Relaxed structures from a DFT study of these cases:
- an O vacancy with added F near the interface of amorphous HfO2 on amorphous InGaZnO4
- an O vacancy near the interface of amorphous HfO2 on amorphous InGaZnO4

They can include metastable forms and reference structures, such as a clean host or a free molecule. Learned potentials proposed many of the starting structures, and made any amorphous part.

A periodic cell (FGa20Hf40In20O159Zn20, charge +1), relaxed in r2SCAN:
260
Lattice="11 0 0 0 11 0 0 0 26.3517" pbc="T T T"
O 7.901 1.09 0.055
O 6.06 8.42 0.107
In 1.723 9.335 0.249
O 4.37 5.727 0.437
O 5.197 0.092 0.465
Ga 0.833 4.348 0.724
O 3.441 8.286 0.665
In 9.578 2.129 0.945
O 10.357 5.611 0.862
Zn 5.234 2.036 1.002
O 0.208 7.974 1.123
O 7.638 9.808 1.523
Zn 6.969 7.493 1.587
O 7.173 5.429 1.686
In 4.848 9.574 1.826
In 1.884 1.047 1.928
In 9.691 9.556 1.879
O 0.739 10.303 1.864
O 0.723 2.832 1.979
O 1.827 5.366 1.989
Zn 7.265 0.611 2.077
O 3.654 2.16 2.2
Ga 8.988 5.518 2.222
In 3.636 6.606 2.217
O 8.775 7.465 2.303
O 6.62 2.423 2.364
Ga 0.652 6.782 2.478
O 9.222 3.671 2.647
O 9.255 0.857 2.68
O 5.359 7.751 2.786
O 3.205 10.452 2.833
Zn 2.952 3.788 2.889
Zn 6.204 4.209 2.919
O 1.993 7.833 3.124
O 5.848 10.857 3.404
O 4.512 4.881 3.46
O 10.455 5.939 3.633
Ga 1.624 9.619 3.585
Zn 4.239 0.947 3.716
In 0.096 3.852 3.799
Zn 8.158 2.446 3.863
O 10.329 9.282 3.937
O 1.228 0.613 4.109
O 7.662 5.972 4.528
In 9.116 7.593 4.525
In 10.195 0.365 4.615
O 1.992 3.987 4.578
In 5.784 7.167 4.755
Ga 6.834 10.365 4.848
O 3.665 6.796 4.945
O 6.774 3.255 5.031
O 7.286 8.636 4.993
O 8.17 0.655 5.242
O 10.189 2.63 5.195
O 3.743 1.733 5.398
O 2.069 9.419 5.441
In 3.649 4.779 5.554
Ga 7.268 4.795 5.891
In 2.032 0.612 6.097
Zn 5.436 2.144 6.072
Ga 2.993 7.986 6.124
O 5.971 0.061 6.34
O 5.636 5.576 6.315
O 9.911 7.503 6.483
O 10.967 10.724 6.507
O 4.756 8.433 6.714
Zn 0.388 8.78 6.77
Ga 10.631 3.039 6.943
Ga 7.74 0.948 7.091
O 0.08 4.751 7.421
O 8.348 4.859 7.386
O 1.821 7.41 7.403
Ga 4.874 10.104 7.472
O 1.001 1.909 7.607
O 3.281 4.462 7.579
Ga 9.762 6.076 7.586
O 6.468 2.219 7.705
Zn 5.546 6.927 7.726
O 3.145 10.702 7.707
O 9.199 2.136 7.763
Zn 1.747 5.584 8.09
O 8.458 10.575 8.094
In 10.407 0.373 8.447
O 7.211 7.207 8.663
O 0.591 9.509 8.836
In 7.81 3.43 8.92
O 5.745 10.354 9.056
Zn 2.03 2.233 9.163
In 7.578 9.124 9.235
Ga 2.375 9.947 9.24
Ga 4.202 4.478 9.259
O 4.53 6.38 9.266
O 10.273 6.637 9.332
Zn 5.513 1.349 9.426
O 3.943 2.619 9.534
O 3.648 8.834 9.941
O 6.108 4.404 10.012
O 2.412 5.338 10.11
Ga 10.909 8.297 10.068
O 2.179 0.414 10.283
O 7.192 1.897 10.26
O 10.115 0.909 10.419
In 6.355 6.514 10.533
Ga 3.169 7.084 10.534
O 9.068 3.907 10.552
O 9.281 9.001 10.595
Ga 9.673 5.626 10.771
O 1.361 2.695 10.962
Ga 4.938 9.789 11.016
O 1.408 7.839 11.055
O 6.501 8.702 11.07
O 5.087 0.612 11.314
In 8.32 0.561 11.319
Zn 0.674 0.581 11.553
In 3.413 1.784 11.551
Ga 1.733 4.352 11.647
O 8.203 6.351 11.598
Zn 6.741 3.237 11.699
O 0.022 5.123 11.92
O 4.574 6.668 11.886
O 3.522 3.854 12.121
In 9.854 3.143 12.415
In 8.583 8.358 12.526
O 0.348 9.906 12.538
O 4.199 9.305 12.672
O 7.947 2.072 12.855
Ga 4.478 5.149 12.9
Ga 1.073 8.258 12.934
O 8.148 10.421 13.007
O 6.189 4.426 13.149
O 10.813 1.516 13.222
O 2.692 1.015 13.34
O 10.403 7.411 13.296
O 2.043 6.619 13.426
Zn 5.491 8.11 13.355
O 1.249 3.88 13.645
Zn 7.756 5.704 13.66
O 7.206 7.54 13.801
Zn 10.336 10.643 13.935
O 9.405 4.526 13.969
Zn 3.371 10.309 13.998
Hf 0.227 5.671 14.11
Hf 1.445 2.075 14.483
Hf 7.5 0.803 14.579
O 4.237 5.377 14.74
O 1.741 8.727 14.753
F 5.714 2.209 14.899
O 4.753 8.024 15.225
Hf 2.968 7.085 15.258
Hf 5.668 4.165 15.435
O 9.033 10.791 15.387
O 0.67 0.272 15.491
O 7.322 5.142 15.62
O 6.152 10.722 15.577
O 8.402 2.289 15.695
O 1.643 5.636 15.86
O 10.176 6 15.871
O 3.377 10.401 15.879
O 2.82 2.317 16.04
O 0.092 2.756 15.967
Hf 9.173 4.233 16.165
Hf 9.985 1.135 16.573
Hf 5.809 8.999 16.616
Hf 1.36 9.731 16.638
O 7.514 8.075 16.909
Hf 4.027 0.837 17.1
O 10.799 8.295 17.118
O 2.442 7.91 17.154
O 5.372 4.321 17.346
Hf 0.546 6.432 17.428
Hf 1.692 3.368 17.541
O 10.844 4.38 17.623
O 8.289 4.632 17.924
O 5.116 7.445 17.935
O 10.503 10.64 17.86
O 5.713 1.507 18.027
Hf 9.021 8.807 18.124
O 2.386 10.848 18.07
Hf 6.76 6.131 18.169
O 9.286 2 18.28
O 4.949 10.044 18.281
O 3.341 2.39 18.488
O 2.067 5.178 18.565
O 7.935 10.459 18.575
O 0.874 2.183 18.855
Hf 3.596 8.468 19.006
Hf 5.182 3.263 19.157
O 8.115 7.227 19.194
Hf 9.828 3.791 19.287
O 10.57 6.181 19.299
O 1.659 7.842 19.646
Hf 9.655 0.47 19.65
O 5.825 5.322 19.704
Hf 6.313 0.338 19.773
Hf 2.447 0.947 19.873
O 9.951 8.999 19.968
O 6.807 2.494 20.157
O 4.512 1.282 20.43
Hf 1.364 5.826 20.375
O 8.587 4.8 20.485
O 2.946 9.962 20.484
O 0.508 0.199 20.626
O 4.269 7.609 20.637
O 9.637 2.261 20.765
O 4.178 3.852 20.827
O 0.336 4.155 20.802
O 8.089 0.227 20.944
Hf 9.244 6.691 20.904
Hf 0.753 9.139 21.034
O 5.957 9.944 21.365
O 2.21 2.128 21.519
Hf 4.679 5.729 21.614
Hf 7.568 3.542 21.729
O 0.152 7.086 21.735
O 7.901 7.843 21.849
Hf 0.292 2.369 21.948
O 2.545 5.977 21.979
Hf 4.167 9.251 22.244
O 6.523 5.206 22.286
Hf 4.133 2.376 22.361
Hf 7.904 9.791 22.381
O 2.092 8.729 22.564
O 10.054 9.579 22.568
O 3.998 0.236 22.835
O 8.956 5.642 22.828
O 6.184 2.454 22.88
O 5.08 7.417 23.064
O 8.783 2.896 23.231
O 4.15 4.323 23.235
O 0.552 0.882 23.459
Hf 1.534 7.004 23.457
O 0.429 3.484 23.58
Hf 7.247 6.74 23.555
O 8.505 0.141 24.008
O 7.232 8.798 24.095
O 3.268 2.139 24.325
Hf 9.671 4.474 24.364
Hf 10.387 10.444 24.381
O 3.97 9.281 24.487
O 6.112 0.349 24.569
Hf 7.349 2.008 24.566
O 0.094 6.064 24.587
O 2.943 6.373 24.703
Hf 4.12 0.255 24.877
O 5.89 5.886 24.884
O 0.62 8.663 24.875
Hf 1.193 2.075 25.026
Hf 3.969 4.368 25.203
O 8.501 6.389 25.223
Hf 4.58 7.444 25.318
O 8.171 3.674 25.532
O 5.535 3.106 25.759
Hf 7.26 10.05 25.787
O 10.811 0.792 25.943
O 10.692 3.332 25.936
Hf 10.153 7.309 25.859
O 9.292 9.271 25.889
O 2.224 3.711 26.019
O 2.386 0.396 26.12
Zn 6.773 4.815 26.259

A periodic cell (FGa20Hf40In20O159Zn20, net moment 1 μB), relaxed in r2SCAN:
260
Lattice="11 0 0 0 11 0 0 0 26.3517" pbc="T T T"
O 7.906 1.021 0.05
O 6.084 8.362 0.087
In 1.746 9.275 0.264
O 4.406 5.686 0.435
O 5.194 0.065 0.466
Ga 0.865 4.321 0.727
O 3.472 8.241 0.677
In 9.555 2.139 0.916
O 10.349 5.552 0.856
Zn 5.252 2.006 1.022
O 0.237 7.918 1.12
O 7.621 9.767 1.523
Zn 6.991 7.485 1.605
O 7.189 5.412 1.693
In 4.86 9.559 1.839
O 0.753 10.271 1.841
In 1.884 1.027 1.919
In 9.7 9.559 1.863
O 0.743 2.825 1.983
O 1.846 5.36 1.977
Zn 7.288 0.587 2.077
O 3.661 2.143 2.192
Ga 9.002 5.498 2.24
In 3.66 6.58 2.226
O 8.809 7.454 2.271
O 6.651 2.414 2.351
Ga 0.68 6.766 2.501
O 9.284 0.803 2.622
O 9.229 3.643 2.651
O 5.38 7.742 2.784
O 3.206 10.433 2.829
Zn 2.962 3.755 2.921
Zn 6.209 4.201 2.939
O 2.012 7.827 3.137
O 5.848 10.859 3.396
O 4.507 4.886 3.451
O 10.462 5.926 3.631
Ga 1.614 9.612 3.589
Zn 4.228 0.924 3.721
In 0.11 3.839 3.798
Zn 8.146 2.46 3.877
O 10.357 9.286 3.921
O 1.225 0.622 4.08
O 7.673 6.013 4.516
In 9.135 7.615 4.515
In 10.19 0.381 4.589
O 1.997 4.019 4.59
In 5.802 7.224 4.772
Ga 6.836 10.409 4.856
O 6.748 3.323 4.998
O 3.687 6.836 4.96
O 7.313 8.685 4.98
O 8.158 0.729 5.207
O 10.196 2.637 5.198
O 3.725 1.747 5.376
O 2.066 9.447 5.445
In 3.665 4.817 5.562
Ga 7.269 4.843 5.884
In 2.012 0.654 6.089
Zn 5.397 2.219 6.062
Ga 3.009 8.029 6.137
O 5.966 0.129 6.333
O 5.65 5.637 6.33
O 9.935 7.547 6.465
O 10.96 10.763 6.48
O 4.762 8.515 6.718
Zn 0.404 8.823 6.768
Ga 10.63 3.083 6.942
Ga 7.71 1.034 7.077
O 0.076 4.796 7.422
O 8.335 4.939 7.389
O 1.835 7.463 7.421
Ga 4.865 10.189 7.482
O 0.99 1.952 7.617
O 3.278 4.511 7.591
Ga 9.768 6.131 7.577
O 6.436 2.313 7.687
Zn 5.557 7.003 7.726
O 3.13 10.772 7.716
O 9.172 2.211 7.754
O 8.431 10.631 8.037
Zn 1.741 5.634 8.078
In 10.38 0.418 8.406
O 7.191 7.321 8.691
O 0.591 9.575 8.833
In 7.789 3.515 8.908
O 5.711 10.471 9.075
Zn 2.007 2.31 9.182
Ga 4.186 4.572 9.267
O 4.493 6.488 9.257
O 10.253 6.7 9.325
In 7.538 9.249 9.264
Ga 2.365 10.047 9.261
Zn 5.456 1.448 9.452
O 3.907 2.727 9.612
O 6.072 4.521 10.045
O 3.624 8.954 10.024
O 2.401 5.423 10.127
Ga 10.888 8.365 10.054
O 7.155 1.997 10.236
O 2.155 0.509 10.314
O 10.092 0.964 10.364
In 6.306 6.648 10.538
Ga 3.135 7.184 10.526
O 8.994 3.998 10.61
O 9.264 9.063 10.594
Ga 9.614 5.721 10.765
O 1.317 2.801 10.971
O 1.375 7.919 11.066
O 6.454 8.805 11.105
Ga 4.901 9.912 11.107
In 8.308 0.681 11.293
O 5.044 0.743 11.36
Zn 0.616 0.637 11.533
In 3.345 1.882 11.63
Ga 1.664 4.464 11.632
O 8.162 6.467 11.612
Zn 6.736 3.359 11.659
O 10.974 5.277 11.926
O 4.53 6.798 11.894
O 3.4 3.962 12.273
In 9.836 3.269 12.473
In 8.565 8.469 12.528
O 0.285 9.97 12.547
O 4.208 9.498 12.805
O 7.877 2.184 12.853
Ga 4.412 5.294 12.895
Ga 1.054 8.354 12.944
O 8.017 10.508 12.95
O 10.703 1.531 13.132
O 6.149 4.524 13.168
O 2.58 1.102 13.406
O 2.009 6.736 13.444
O 10.373 7.54 13.392
Zn 5.502 8.31 13.455
Zn 7.731 5.843 13.611
O 1.009 3.926 13.653
O 7.19 7.644 13.842
Zn 10.275 10.712 13.942
O 9.255 4.673 13.985
Hf 0.206 5.785 14.139
Zn 3.261 10.403 14.187
Hf 7.365 0.881 14.489
Hf 1.265 2.123 14.519
F 5.381 2.215 14.666
O 1.85 8.92 14.749
O 4.295 5.585 14.756
Hf 5.669 4.244 15.287
Hf 3.001 7.234 15.264
O 4.717 8.332 15.318
O 8.851 10.824 15.313
O 0.531 0.335 15.532
O 8.049 2.345 15.704
O 10.621 2.72 15.717
O 5.973 10.964 15.678
O 1.649 5.774 15.786
O 7.17 5.29 15.911
O 10.181 5.982 15.933
O 2.605 2.601 15.968
Hf 9.195 4.207 16.126
O 3.25 10.844 16.118
Hf 9.776 1.104 16.555
Hf 4.485 1.353 16.587
Hf 1.327 9.806 16.735
Hf 5.87 9.086 16.786
O 5.007 3.491 16.941
O 7.598 8.157 16.874
O 10.853 8.262 17.119
O 2.454 7.889 17.156
Hf 0.633 6.404 17.43
O 0.054 4.251 17.552
Hf 1.916 3.362 17.716
O 5.205 7.404 17.822
O 10.497 10.633 17.801
O 8.511 4.642 17.924
Hf 6.991 6.191 17.946
O 5.849 1.318 18.067
Hf 9.12 8.816 18.119
O 9.319 1.984 18.299
O 3.453 2.093 18.378
O 2.231 10.252 18.415
O 8.001 10.455 18.527
O 2.216 5.207 18.6
O 5.124 9.847 18.572
O 1 2.064 18.869
Hf 3.584 8.435 19.01
Hf 5.3 3.108 19.113
O 5.971 5 19.077
O 8.24 7.211 19.154
Hf 9.96 3.747 19.253
O 10.636 6.059 19.288
Hf 9.721 0.421 19.671
O 1.658 7.783 19.7
Hf 6.344 0.189 19.797
Hf 2.581 0.768 19.785
O 10.023 9.062 19.948
O 6.893 2.408 20.175
O 4.607 1.213 20.449
Hf 1.419 5.811 20.404
O 8.675 4.705 20.465
O 4.249 7.406 20.598
O 3.071 9.855 20.638
O 0.572 0.167 20.673
O 9.728 2.204 20.771
O 4.319 3.84 20.777
O 0.471 4.066 20.756
O 8.156 0.119 20.938
Hf 9.279 6.582 20.897
Hf 0.794 9.113 21.069
O 2.33 2.023 21.433
O 6.021 9.84 21.462
Hf 7.603 3.498 21.715
Hf 4.588 5.68 21.741
O 0.145 7.02 21.741
O 7.975 7.767 21.842
Hf 0.424 2.254 21.883
O 6.522 5.208 22.121
O 2.499 5.879 22.075
Hf 4.181 2.302 22.336
Hf 4.202 9.216 22.297
Hf 7.961 9.715 22.398
O 2.101 8.658 22.617
O 10.12 9.513 22.579
O 8.937 5.527 22.822
O 4.057 0.191 22.858
O 6.201 2.432 22.885
O 5.081 7.348 23.097
O 4.144 4.257 23.247
O 8.748 2.838 23.266
O 0.625 0.8 23.454
O 0.434 3.385 23.537
Hf 7.26 6.672 23.53
Hf 1.512 6.962 23.515
O 8.536 0.059 24.012
O 7.274 8.704 24.094
O 3.295 2.086 24.314
Hf 9.695 4.38 24.366
Hf 10.425 10.396 24.392
O 3.987 9.237 24.52
O 6.139 0.281 24.565
Hf 7.338 1.961 24.585
O 0.07 6 24.602
O 2.946 6.331 24.729
O 5.9 5.783 24.849
Hf 4.139 0.216 24.904
O 0.621 8.594 24.902
Hf 1.218 2.029 25.012
Hf 4.009 4.308 25.227
O 8.488 6.31 25.215
Hf 4.604 7.385 25.335
O 8.233 3.582 25.61
O 5.574 3.036 25.745
Hf 7.285 9.991 25.783
O 10.81 0.772 25.921
O 10.749 3.301 25.923
Hf 10.136 7.242 25.892
O 9.308 9.221 25.91
O 2.261 3.663 26.025
O 2.389 0.351 26.114
Zn 6.852 4.805 26.254

A periodic cell (FGa20Hf40In20O159Zn20, charge +1), relaxed in r2SCAN:
260
Lattice="11 0 0 0 11 0 0 0 26.3517" pbc="T T T"
O 7.901 1.01 0.058
O 6.085 8.359 0.097
In 1.748 9.274 0.26
O 4.418 5.68 0.444
O 5.199 0.063 0.471
Ga 0.884 4.321 0.724
O 3.472 8.237 0.68
In 9.549 2.146 0.897
O 10.371 5.56 0.875
Zn 5.255 2.003 1.014
O 0.232 7.929 1.126
O 7.63 9.758 1.532
Zn 7 7.484 1.603
O 7.199 5.409 1.695
In 4.865 9.554 1.836
O 0.762 10.275 1.849
In 1.893 1.03 1.906
In 9.709 9.559 1.858
O 0.767 2.835 1.991
O 1.858 5.361 1.983
Zn 7.287 0.583 2.068
O 3.669 2.146 2.193
Ga 9.011 5.498 2.244
In 3.662 6.585 2.218
O 8.812 7.449 2.29
O 6.643 2.411 2.363
Ga 0.68 6.764 2.494
O 9.281 0.823 2.624
O 9.237 3.645 2.653
O 5.386 7.738 2.784
O 3.216 10.437 2.829
Zn 2.963 3.756 2.917
Zn 6.201 4.204 2.92
O 2.009 7.825 3.144
O 5.857 10.856 3.404
O 4.51 4.887 3.469
O 10.472 5.925 3.642
Ga 1.626 9.617 3.58
Zn 4.24 0.929 3.711
In 0.12 3.843 3.791
Zn 8.141 2.459 3.857
O 10.352 9.299 3.924
O 1.234 0.636 4.079
O 7.682 6.02 4.528
In 9.141 7.622 4.512
In 10.197 0.396 4.575
O 2.006 4.025 4.597
In 5.818 7.226 4.764
Ga 6.845 10.413 4.863
O 6.762 3.326 5.006
O 3.709 6.865 4.959
O 7.317 8.688 4.997
O 8.167 0.734 5.212
O 10.217 2.647 5.2
O 3.743 1.752 5.372
O 2.08 9.469 5.438
In 3.661 4.851 5.551
Ga 7.272 4.848 5.889
In 2.023 0.665 6.077
Zn 5.414 2.218 6.052
Ga 3.023 8.056 6.132
O 5.978 0.137 6.342
O 5.654 5.646 6.33
O 9.941 7.553 6.462
O 10.967 10.768 6.467
O 4.764 8.539 6.736
Zn 0.412 8.829 6.753
Ga 10.649 3.092 6.939
Ga 7.715 1.048 7.076
O 0.082 4.804 7.434
O 8.342 4.956 7.391
O 1.836 7.472 7.393
Ga 4.866 10.214 7.494
O 1.009 1.959 7.605
O 3.293 4.536 7.574
Ga 9.78 6.144 7.578
O 9.186 2.22 7.744
O 6.447 2.335 7.676
Zn 5.558 7.018 7.723
O 3.13 10.795 7.717
O 8.429 10.646 8.039
Zn 1.75 5.656 8.073
In 10.39 0.417 8.38
O 7.181 7.351 8.694
O 0.604 9.581 8.821
In 7.809 3.52 8.897
O 5.703 10.513 9.088
Zn 2.006 2.313 9.186
Ga 4.201 4.595 9.249
O 4.503 6.503 9.26
O 10.251 6.73 9.323
In 7.527 9.276 9.263
Ga 2.368 10.066 9.264
Zn 5.457 1.49 9.478
O 3.908 2.761 9.612
O 6.095 4.535 10.01
O 3.635 8.975 10.014
O 2.39 5.479 10.088
Ga 10.891 8.393 10.059
O 7.189 1.985 10.211
O 2.166 0.526 10.322
O 10.151 0.954 10.33
In 6.296 6.675 10.542
Ga 3.141 7.216 10.545
O 8.992 4.027 10.603
O 9.261 9.099 10.577
Ga 9.605 5.752 10.762
O 1.317 2.845 10.949
O 1.377 7.97 11.082
O 6.457 8.856 11.102
Ga 4.899 9.962 11.102
In 8.394 0.738 11.299
O 5.028 0.799 11.383
Zn 0.64 0.601 11.557
Zn 6.768 3.409 11.624
Ga 1.661 4.52 11.574
O 8.152 6.509 11.59
In 3.321 1.935 11.658
O 10.982 5.311 11.905
O 4.532 6.803 11.898
O 3.36 4.015 12.263
In 9.857 3.332 12.488
In 8.567 8.506 12.512
O 0.21 9.972 12.585
O 7.887 2.225 12.798
O 4.197 9.539 12.787
Ga 4.413 5.299 12.938
Ga 1.033 8.373 12.977
O 8.077 10.573 12.969
O 10.649 1.533 13.066
O 6.155 4.542 13.143
O 2.47 1.113 13.382
O 2.002 6.72 13.425
O 10.35 7.547 13.387
Zn 5.475 8.34 13.453
Zn 7.684 5.9 13.605
O 0.894 3.903 13.679
O 7.182 7.71 13.821
O 9.218 4.752 13.941
Zn 10.11 10.795 13.902
Hf 0.186 5.799 14.14
Zn 3.215 10.421 14.16
Hf 7.215 1.036 14.442
Hf 1.162 2.103 14.532
F 5.118 2.164 14.571
O 1.867 8.894 14.73
O 4.334 5.554 14.77
Hf 3.03 7.171 15.242
Hf 5.811 4.14 15.304
O 4.71 8.341 15.307
O 8.695 0.111 15.363
O 0.486 0.283 15.524
O 7.494 2.788 15.454
O 10.332 2.635 15.614
O 5.918 0.003 15.653
O 1.628 5.768 15.76
O 7.138 5.427 15.94
O 10.157 5.963 15.937
O 2.454 2.573 15.999
Hf 9.097 4.236 16.079
O 3.206 10.845 16.089
Hf 4.445 1.35 16.579
Hf 9.858 0.994 16.666
Hf 1.373 9.752 16.725
Hf 5.865 9.108 16.763
O 4.93 3.466 16.908
O 7.602 8.21 16.882
O 2.465 7.863 17.136
O 10.852 8.231 17.114
Hf 0.628 6.369 17.414
O 0.063 4.175 17.504
Hf 1.925 3.344 17.771
O 5.202 7.423 17.814
O 8.492 4.614 17.912
Hf 6.954 6.211 17.936
O 10.59 10.57 17.873
O 5.85 1.311 18.045
Hf 9.138 8.778 18.15
O 9.287 1.956 18.302
O 3.448 2.053 18.391
O 2.288 10.213 18.401
O 8.073 10.466 18.531
O 2.208 5.223 18.589
O 5.145 9.845 18.568
O 0.978 2.006 18.864
O 5.949 4.983 19.04
Hf 3.594 8.419 19.002
Hf 5.298 3.092 19.095
Hf 9.95 3.736 19.224
O 8.233 7.193 19.151
O 10.631 6.027 19.266
Hf 9.72 0.4 19.719
O 1.661 7.774 19.699
Hf 6.343 0.185 19.79
Hf 2.583 0.726 19.793
O 10.011 9.004 19.991
O 6.894 2.397 20.16
O 4.617 1.187 20.449
Hf 1.418 5.805 20.398
O 8.685 4.694 20.464
O 4.255 7.388 20.596
O 3.076 9.831 20.646
O 0.579 0.133 20.689
O 0.489 4.041 20.718
O 9.727 2.197 20.773
O 4.326 3.821 20.769
Hf 9.279 6.578 20.892
O 8.149 0.112 20.958
Hf 0.802 9.083 21.083
O 2.337 2.004 21.426
O 6.023 9.824 21.459
Hf 7.608 3.481 21.704
Hf 4.592 5.662 21.735
O 0.15 6.995 21.739
O 7.968 7.752 21.843
Hf 0.435 2.255 21.874
O 6.528 5.191 22.115
O 2.502 5.855 22.07
Hf 4.188 2.286 22.331
Hf 4.212 9.197 22.297
Hf 7.956 9.697 22.408
O 2.107 8.633 22.626
O 10.115 9.497 22.595
O 8.945 5.525 22.824
O 4.059 0.175 22.858
O 6.208 2.413 22.879
O 5.086 7.33 23.098
O 4.154 4.242 23.244
O 8.745 2.837 23.27
O 0.623 0.798 23.455
O 0.44 3.384 23.528
Hf 7.264 6.654 23.526
Hf 1.524 6.935 23.515
O 8.536 0.05 24.022
O 7.275 8.686 24.104
O 3.3 2.074 24.312
Hf 9.701 4.372 24.362
Hf 10.428 10.392 24.393
O 3.994 9.224 24.523
O 6.141 0.268 24.566
Hf 7.337 1.95 24.583
O 0.079 5.989 24.609
O 2.959 6.314 24.733
Hf 4.143 0.205 24.899
O 5.907 5.768 24.852
O 0.625 8.587 24.906
Hf 1.225 2.027 25.007
Hf 4.025 4.3 25.224
O 8.496 6.29 25.224
Hf 4.612 7.375 25.334
O 8.255 3.558 25.63
O 5.59 3.026 25.74
Hf 7.29 9.982 25.785
O 10.814 0.777 25.929
O 10.767 3.308 25.924
Hf 10.144 7.237 25.89
O 9.312 9.215 25.916
O 2.28 3.654 26.03
O 2.393 0.345 26.117
Zn 6.88 4.804 26.248
